Relaxed point defects in PtGe2O6 (P21/c)

Each is one defect in a periodic cell, named by the atoms that it adds and removes. Nearby atoms may have rearranged, and its site needn't be the most stable one. Unless it was free, the lattice is the bulk crystal's, which may come from another functional.

One interstitial Cu atom (CuGe24O72Pt12, charge +1), loosely relaxed in r2SCAN:
109
Lattice="7.1197 4.4958 5.3406 7.6849 -4.4958 -5.2977 0.2826 8.9917 -5.3192" pbc="T T T"
O 8.671 3.696 -8.921
Pt 7.814 2.225 -7.953
Pt 7.755 6.732 -7.898
O 9.566 5.813 -7.638
Ge 5.252 4.456 -7.116
O 6.958 0.75 -6.986
O 6.958 5.213 -6.994
O 8.543 2.995 -6.27
Ge 2.852 6.713 -6.212
O 8.522 7.502 -6.24
Ge 10.241 2.226 -6.145
Ge 10.228 6.73 -6.13
O 4.525 5.883 -6.046
O 11.901 5.892 -6.01
O 5.887 3.624 -5.56
O 5.878 8.14 -5.562
O 13.245 8.127 -5.525
Pt 7.665 0.017 -5.291
Pt 7.688 4.481 -5.298
O 2.073 5.362 -5.095
O 9.451 0.897 -5.021
O 9.476 5.35 -5.035
O 3.452 3.112 -4.616
O 10.854 3.098 -4.582
O 3.474 7.519 -4.615
O 10.843 7.586 -4.581
Ge 5.117 2.269 -4.454
Ge 5.159 6.733 -4.474
Ge 12.517 6.74 -4.428
O 6.817 -3.03 -4.316
O 6.809 1.494 -4.321
O 6.849 5.988 -4.349
O 14.221 5.98 -4.317
Cu 9.487 -2.298 -4.152
O 8.389 -0.726 -3.572
O 8.396 3.739 -3.601
Ge 2.705 4.538 -3.562
O 8.395 8.252 -3.611
Ge 10.125 0.17 -3.454
Ge 10.096 4.507 -3.486
Ge 2.73 8.815 -3.523
Ge 10.099 9.002 -3.506
O 4.358 0.867 -3.351
O 4.387 5.359 -3.378
O 4.325 9.844 -3.381
O 11.792 0.926 -3.291
O 11.766 5.34 -3.339
O 11.771 9.83 -3.345
O 5.719 -1.38 -2.899
O 5.74 3.126 -2.905
O 13.161 3.141 -2.89
O 5.754 7.62 -2.924
O 13.138 7.584 -2.873
Pt 7.554 6.756 -2.652
Pt 7.524 2.268 -2.633
O 1.935 1.399 -2.446
O 9.317 1.422 -2.358
O 1.94 5.879 -2.411
O 9.337 5.882 -2.385
O 9.344 10.385 -2.414
O 3.339 3.694 -1.999
O 3.304 -0.84 -1.941
O 10.698 -0.845 -1.948
O 10.712 3.646 -1.915
O 3.336 8.107 -1.935
O 10.702 8.138 -1.93
Ge 4.978 -0.009 -1.796
Ge 12.384 -0.012 -1.757
Ge 5.016 4.524 -1.805
Ge 12.378 4.483 -1.763
Ge 4.993 8.997 -1.809
O 6.671 0.767 -1.677
O 6.706 5.271 -1.686
O 6.688 9.753 -1.692
Ge 2.639 2.317 -1.033
O 0.861 3.014 -0.977
O 8.256 7.506 -0.956
O 8.254 3.02 -0.941
O 8.246 11.957 -0.949
Ge 9.952 2.259 -0.811
Ge 9.956 6.731 -0.839
O 4.221 1.428 -0.705
O 11.615 1.398 -0.674
O 4.228 5.885 -0.691
O 11.628 5.893 -0.677
O 5.643 3.638 -0.272
O 5.605 8.139 -0.259
O 13.008 3.623 -0.216
Pt 7.392 0.014 0.018
Pt 7.411 4.514 0.013
Pt 7.397 8.993 0.007
Pt 7.381 13.431 0.014
O 1.837 0.629 0.149
O 9.192 0.866 0.267
O 9.206 5.366 0.272
O 10.578 3.101 0.748
O 3.318 3.315 0.654
Ge 12.243 2.243 0.886
Ge 4.874 2.295 0.855
Ge 4.856 6.788 0.859
O 6.541 1.503 0.976
O 6.543 6 0.973
O 8.114 3.754 1.712
O 8.118 8.246 1.705
Ge 9.822 4.501 1.811
O 5.462 3.111 2.427
Pt 7.262 2.252 2.667
Pt 7.25 6.754 2.669
O 6.4 5.246 3.65

One interstitial Cu atom (CuGe24O72Pt12, charge +3, atomic moments summing to 1.9 μB), loosely relaxed in r2SCAN:
109
Lattice="7.1197 4.4958 5.3406 7.6849 -4.4958 -5.2977 0.2826 8.9917 -5.3192" pbc="T T T"
O 8.671 3.673 -8.951
Pt 7.813 2.229 -7.935
Pt 7.821 6.701 -7.947
O 9.599 5.812 -7.66
Ge 5.259 4.475 -7.105
O 6.956 5.258 -6.959
O 6.947 0.787 -6.937
O 8.549 3.024 -6.276
O 8.564 7.52 -6.304
Ge 2.845 6.733 -6.185
Ge 10.231 2.197 -6.123
Ge 10.233 6.684 -6.121
O 11.903 5.85 -5.974
O 4.507 5.884 -6.015
O 5.904 3.592 -5.587
O 5.906 8.113 -5.576
O 13.324 8.053 -5.549
Pt 7.683 -0.021 -5.292
Pt 7.676 4.48 -5.293
O 9.476 0.854 -4.979
O 2.065 5.402 -5.031
O 9.446 5.376 -4.996
O 3.47 3.123 -4.614
O 10.849 3.135 -4.591
O 3.457 7.614 -4.622
O 10.868 7.595 -4.587
Ge 5.124 2.24 -4.477
Ge 5.125 6.772 -4.471
Ge 12.516 6.731 -4.402
O 6.805 -3.069 -4.294
O 6.81 1.429 -4.303
O 6.808 5.94 -4.302
O 14.216 5.934 -4.257
O 8.396 -0.844 -3.633
O 8.41 3.698 -3.625
O 8.422 8.208 -3.649
Ge 2.691 4.5 -3.508
Ge 10.077 4.526 -3.453
Ge 2.651 8.939 -3.487
Ge 10.107 9.006 -3.495
Ge 9.992 0.005 -3.379
O 4.345 5.392 -3.366
O 4.367 0.867 -3.35
O 11.763 5.334 -3.32
O 4.315 9.788 -3.309
O 11.762 9.853 -3.32
O 11.672 0.953 -3.183
O 5.791 3.135 -2.989
O 5.774 -1.386 -2.907
O 13.187 3.173 -2.866
O 5.768 7.642 -2.929
O 13.157 7.611 -2.885
Pt 7.549 6.766 -2.661
Pt 7.536 2.238 -2.648
O 1.914 1.353 -2.379
O 1.91 5.825 -2.35
O 9.316 5.868 -2.35
O 9.306 10.352 -2.364
O 9.282 1.346 -2.312
O 3.326 -0.874 -1.968
O 10.717 -0.9 -1.905
O 3.358 3.635 -1.95
O 10.725 3.612 -1.926
Ge 5.046 4.467 -1.943
O 3.331 8.069 -1.931
O 10.716 8.133 -1.932
Ge 4.996 -0.048 -1.82
Ge 4.983 8.965 -1.781
O 6.667 0.781 -1.656
Ge 12.367 4.496 -1.73
O 6.68 5.316 -1.679
O 6.666 9.812 -1.656
Ge 12.335 -0.007 -1.636
O 0.882 3.036 -0.999
O 8.29 3.05 -0.995
O 8.272 7.567 -0.997
O 8.278 12.046 -1.001
Ge 2.552 2.226 -0.86
Ge 9.956 2.247 -0.801
Ge 9.956 6.762 -0.832
O 4.201 1.335 -0.703
O 11.605 5.877 -0.673
O 11.607 1.378 -0.618
O 4.261 5.845 -0.609
O 5.735 3.499 -0.427
O 5.667 8.138 -0.284
O 13.024 3.597 -0.225
Pt 7.416 -0.018 -0.001
Pt 7.457 4.511 -0.036
Pt 7.427 9.024 0.009
Pt 7.4 13.475 0.018
O 1.77 0.889 0.303
O 9.183 0.886 0.296
O 9.175 5.435 0.316
O 3.228 3.089 0.726
O 10.587 3.129 0.733
Cu 4.837 4.47 0.829
Ge 4.804 1.977 0.896
Ge 12.241 2.261 0.919
Ge 4.866 7.001 0.869
O 6.54 1.424 1.005
O 6.484 5.952 1.019
O 8.142 3.717 1.65
O 8.132 8.198 1.681
Ge 9.824 4.519 1.83
O 5.448 3.152 2.316
Pt 7.266 2.267 2.656
Pt 7.26 6.737 2.687
O 6.371 5.26 3.668

One interstitial Cu atom (CuGe24O72Pt12, charge -1), loosely relaxed in r2SCAN:
109
Lattice="7.1197 4.4958 5.3406 7.6849 -4.4958 -5.2977 0.2826 8.9917 -5.3192" pbc="T T T"
O 8.655 3.738 -8.896
Pt 7.832 6.732 -7.956
Pt 7.821 2.23 -7.943
O 9.63 5.877 -7.705
Ge 5.294 4.481 -7.094
O 7.008 0.703 -7.008
O 6.997 5.218 -7.013
O 8.544 7.492 -6.261
O 8.509 -1.545 -6.179
O 8.534 2.965 -6.229
Ge 2.84 6.711 -6.152
Ge 10.237 2.207 -6.139
Ge 10.239 6.724 -6.146
O 4.517 5.886 -6.016
O 11.912 5.9 -6.002
O 5.896 3.663 -5.521
O 5.876 8.142 -5.532
O 13.269 8.124 -5.515
Pt 7.683 -0.008 -5.278
Pt 7.696 4.493 -5.296
Pt 15.073 8.966 -5.268
O 2.078 5.302 -5.08
O 9.504 5.337 -5.063
O 9.496 0.819 -5.049
O 3.503 3.13 -4.599
O 3.431 7.557 -4.573
O 10.856 7.586 -4.569
O 10.829 3.08 -4.549
O 6.845 1.508 -4.358
Ge 5.141 2.233 -4.411
O 6.852 6.066 -4.444
Ge 5.101 6.723 -4.439
Ge 12.53 6.741 -4.418
O 6.833 -3.005 -4.343
O 14.237 5.992 -4.323
O 8.364 -0.72 -3.552
O 8.397 3.767 -3.568
O 8.41 8.295 -3.582
Ge 10.098 -0.018 -3.486
Ge 2.685 4.496 -3.509
Ge 10.113 4.514 -3.494
Ge 2.676 8.978 -3.501
Ge 10.125 9.015 -3.51
O 4.34 5.322 -3.352
O 11.795 5.329 -3.351
O 4.386 0.807 -3.333
O 11.779 0.81 -3.339
O 4.353 9.8 -3.349
O 11.796 9.825 -3.337
O 5.749 -1.418 -2.872
O 5.719 3.029 -2.855
O 5.716 7.587 -2.908
O 13.138 7.585 -2.856
O 13.086 3.113 -2.793
Pt 7.523 6.77 -2.726
Pt 7.562 2.223 -2.629
Pt 7.565 11.172 -2.587
O 9.435 6.016 -2.496
O 1.907 1.392 -2.401
O 9.38 1.392 -2.404
O 1.937 5.885 -2.409
O 9.355 10.345 -2.353
O 6.544 5.199 -1.976
O 3.331 -0.89 -1.901
O 10.703 -0.857 -1.897
O 3.246 3.627 -1.936
O 10.693 3.701 -1.882
O 3.293 8.13 -1.921
O 10.722 8.187 -1.907
Ge 4.988 -0.031 -1.774
Ge 4.961 8.962 -1.77
Ge 12.363 -0.019 -1.737
O 6.688 0.736 -1.675
Ge 4.924 4.42 -1.748
Ge 12.391 4.504 -1.741
O 6.67 9.668 -1.683
O 8.246 2.968 -0.923
O 8.213 7.35 -0.877
O 8.241 11.93 -0.885
Ge 2.519 2.208 -0.842
Ge 9.96 2.237 -0.827
Ge 10.061 6.795 -0.844
O 4.154 1.309 -0.683
O 11.641 1.403 -0.686
Pt 7.984 4.961 -0.724
O 4.222 5.894 -0.679
O 11.743 5.984 -0.737
O 5.412 3.506 -0.268
O 12.985 3.667 -0.165
O 5.556 8.148 -0.209
Pt 7.404 0.003 0.025
Pt 7.383 8.949 0.031
O 1.78 0.804 0.255
O 9.209 0.855 0.263
O 9.544 5.361 0.335
O 3.089 3.01 0.779
O 10.583 3.044 0.765
Ge 4.79 2.178 0.853
Ge 12.252 2.261 0.9
Ge 4.822 6.784 0.906
O 6.537 1.469 1.005
Cu 6.575 4.237 1.04
O 6.524 6.14 0.998
O 8.097 8.247 1.748
O 8.203 3.643 1.817
Ge 9.806 4.456 1.89
O 5.446 3.064 2.447
Pt 7.219 6.782 2.72
O 6.396 5.218 3.634

One interstitial Cu atom (CuGe24O72Pt12, atomic moments summing to 1 μB), loosely relaxed in r2SCAN:
109
Lattice="7.1197 4.4958 5.3406 7.6849 -4.4958 -5.2977 0.2826 8.9917 -5.3192" pbc="T T T"
O 8.654 3.735 -8.902
Pt 7.833 6.733 -7.956
Pt 7.821 2.229 -7.948
O 9.628 5.875 -7.702
Ge 5.294 4.481 -7.099
O 7.007 0.706 -7.007
O 6.999 5.219 -7.013
O 8.548 7.498 -6.264
O 8.502 -1.539 -6.194
O 8.526 2.97 -6.235
Ge 10.236 2.207 -6.139
Ge 2.842 6.711 -6.15
Ge 10.241 6.724 -6.147
O 4.516 5.881 -6.014
O 11.914 5.897 -6.001
O 5.901 3.656 -5.528
O 5.88 8.137 -5.536
O 13.277 8.11 -5.533
Pt 7.683 -0.006 -5.276
Pt 7.696 4.496 -5.298
Pt 15.073 8.965 -5.271
O 9.499 5.345 -5.054
O 9.492 0.826 -5.044
O 3.504 3.135 -4.602
O 10.832 3.08 -4.555
O 3.432 7.562 -4.576
O 10.856 7.589 -4.574
Ge 5.142 2.236 -4.41
O 6.854 6.063 -4.436
Ge 5.099 6.726 -4.443
Ge 12.528 6.741 -4.421
O 6.834 -3.008 -4.341
O 6.848 1.505 -4.338
O 14.243 5.983 -4.324
O 8.367 -0.72 -3.553
O 8.395 3.766 -3.575
O 8.411 8.283 -3.586
Ge 10.098 -0.015 -3.486
Ge 2.685 4.498 -3.508
Ge 10.117 4.506 -3.501
Ge 2.672 8.979 -3.499
Ge 10.126 9.016 -3.515
O 4.34 5.328 -3.352
O 4.388 0.812 -3.33
O 11.78 0.815 -3.338
O 11.788 5.335 -3.347
O 4.35 9.809 -3.339
O 11.793 9.828 -3.337
O 5.753 -1.413 -2.873
O 5.719 3.041 -2.856
O 5.72 7.596 -2.916
O 13.144 7.586 -2.866
O 13.093 3.113 -2.805
Pt 7.518 6.77 -2.724
Pt 7.559 2.237 -2.625
Pt 7.566 11.16 -2.582
O 1.903 1.385 -2.396
O 9.372 1.399 -2.393
O 1.933 5.882 -2.404
O 9.401 5.969 -2.449
O 9.35 10.331 -2.345
O 6.547 5.207 -1.965
O 3.332 -0.893 -1.903
O 10.714 -0.861 -1.905
O 3.248 3.625 -1.938
O 10.694 3.696 -1.885
O 3.293 8.128 -1.922
O 10.724 8.175 -1.919
Ge 4.992 -0.034 -1.776
Ge 4.917 4.428 -1.755
Ge 4.958 8.959 -1.767
Ge 12.359 -0.003 -1.73
O 6.687 0.75 -1.665
Ge 12.393 4.502 -1.742
O 6.672 9.665 -1.673
O 8.245 3.001 -0.921
O 8.214 7.366 -0.885
O 8.245 11.931 -0.89
Ge 2.513 2.21 -0.842
Ge 9.966 2.243 -0.825
Ge 10.07 6.803 -0.843
O 4.153 1.311 -0.688
O 11.64 1.404 -0.678
Pt 7.969 4.952 -0.692
O 4.223 5.891 -0.681
O 11.739 5.976 -0.728
O 5.416 3.518 -0.264
O 12.988 3.664 -0.17
O 5.561 8.142 -0.211
Pt 7.404 0.001 0.023
Pt 7.381 8.944 0.038
O 1.776 0.811 0.26
O 9.2 0.867 0.266
O 9.19 9.799 0.266
O 9.526 5.378 0.351
Ge 4.778 2.159 0.848
O 3.093 3.015 0.771
O 10.581 3.053 0.766
Ge 12.254 2.265 0.904
Ge 4.825 6.779 0.903
O 6.527 1.451 1.013
Cu 6.592 4.168 1.033
O 6.53 6.119 0.987
O 8.098 8.241 1.746
O 8.203 3.64 1.819
Ge 9.816 4.461 1.897
O 5.486 3.112 2.394
Pt 7.221 6.775 2.713
O 6.396 5.222 3.633

One interstitial Cu atom (CuGe24O72Pt12, charge +2, atomic moments summing to 1 μB), loosely relaxed in r2SCAN:
109
Lattice="7.1197 4.4958 5.3406 7.6849 -4.4958 -5.2977 0.2826 8.9917 -5.3192" pbc="T T T"
O 8.671 3.713 -8.905
Pt 7.832 6.741 -7.958
Pt 7.827 2.215 -7.944
O 9.596 5.935 -7.629
Ge 5.295 4.45 -7.145
O 6.976 0.734 -6.987
O 6.99 5.234 -7.013
O 8.556 2.997 -6.269
O 8.528 7.524 -6.254
O 8.51 -1.499 -6.228
Ge 2.83 6.587 -6.196
Ge 10.237 2.195 -6.115
Ge 10.246 6.775 -6.091
O 4.537 5.861 -6.039
O 11.919 5.901 -6.003
O 5.909 3.643 -5.567
O 5.844 8.153 -5.603
O 13.314 8.13 -5.52
Pt 7.672 0.004 -5.28
Pt 7.708 4.49 -5.311
Pt 0.312 8.969 -5.32
Cu 3.988 8.991 -5.307
O 2.072 5.31 -5.069
O 9.472 0.851 -5.023
O 9.497 5.362 -5.04
O 3.46 3.101 -4.599
O 10.855 3.079 -4.562
O 10.884 7.598 -4.557
Ge 5.144 2.299 -4.475
O 3.422 7.433 -4.547
O 6.872 5.994 -4.362
Ge 5.154 6.613 -4.428
Ge 12.551 6.727 -4.428
O 6.853 -3.032 -4.34
O 6.825 1.498 -4.321
O 14.248 5.97 -4.313
O 8.392 -0.74 -3.578
O 8.405 3.761 -3.603
O 8.402 8.237 -3.619
Ge 2.686 4.486 -3.509
Ge 10.114 4.507 -3.487
Ge 10.113 8.991 -3.508
Ge 10.087 0.044 -3.445
O 4.377 0.863 -3.402
O 4.377 5.308 -3.359
O 11.785 9.835 -3.353
O 11.783 0.837 -3.329
O 11.786 5.333 -3.343
Ge 2.56 9.047 -3.27
O 4.32 9.846 -3.345
O 5.786 -1.441 -2.963
O 5.749 3.125 -2.895
O 13.153 3.102 -2.865
O 5.745 7.604 -2.941
O 13.159 7.574 -2.875
Pt 7.553 2.28 -2.645
Pt 7.558 6.75 -2.649
Pt 7.549 11.237 -2.638
O 1.952 1.385 -2.352
O 9.342 1.416 -2.375
O 1.946 5.866 -2.397
O 9.348 5.887 -2.384
O 9.338 10.362 -2.422
Ge 5.136 -0.058 -2.023
O 3.376 -0.857 -1.948
O 10.716 -0.845 -1.897
O 3.319 3.683 -1.933
O 10.715 3.657 -1.907
O 3.319 8.126 -1.891
O 10.718 8.153 -1.921
Ge 5.01 4.504 -1.783
Ge 12.387 4.483 -1.762
Ge 5.002 8.97 -1.783
Ge 12.389 -0.002 -1.743
O 6.711 0.78 -1.686
O 6.706 5.266 -1.675
O 6.699 9.731 -1.682
O 8.26 7.488 -0.951
O 8.314 11.99 -0.96
Ge 2.542 2.377 -0.864
O 8.253 3.02 -0.936
Ge 9.95 2.262 -0.822
Ge 9.971 6.733 -0.838
O 11.617 1.392 -0.693
O 4.274 1.556 -0.747
O 4.236 5.889 -0.693
O 11.646 5.91 -0.688
O 13.004 3.627 -0.21
O 5.624 3.68 -0.224
O 5.607 8.114 -0.244
Pt 7.388 0.019 0.026
Pt 7.42 4.523 0.028
Pt 7.396 8.963 0.019
O 1.853 0.838 0.31
O 9.188 0.86 0.27
O 9.209 5.372 0.291
O 3.159 3.129 0.747
Ge 12.255 2.214 0.841
O 10.583 3.088 0.754
Ge 4.866 2.402 0.903
Ge 4.846 6.752 0.886
O 6.501 1.494 1.005
O 6.557 5.998 0.999
O 8.118 3.753 1.729
O 8.11 8.221 1.724
Ge 9.814 4.515 1.831
O 5.478 3.123 2.469
Pt 7.258 6.736 2.698
O 6.415 5.247 3.666
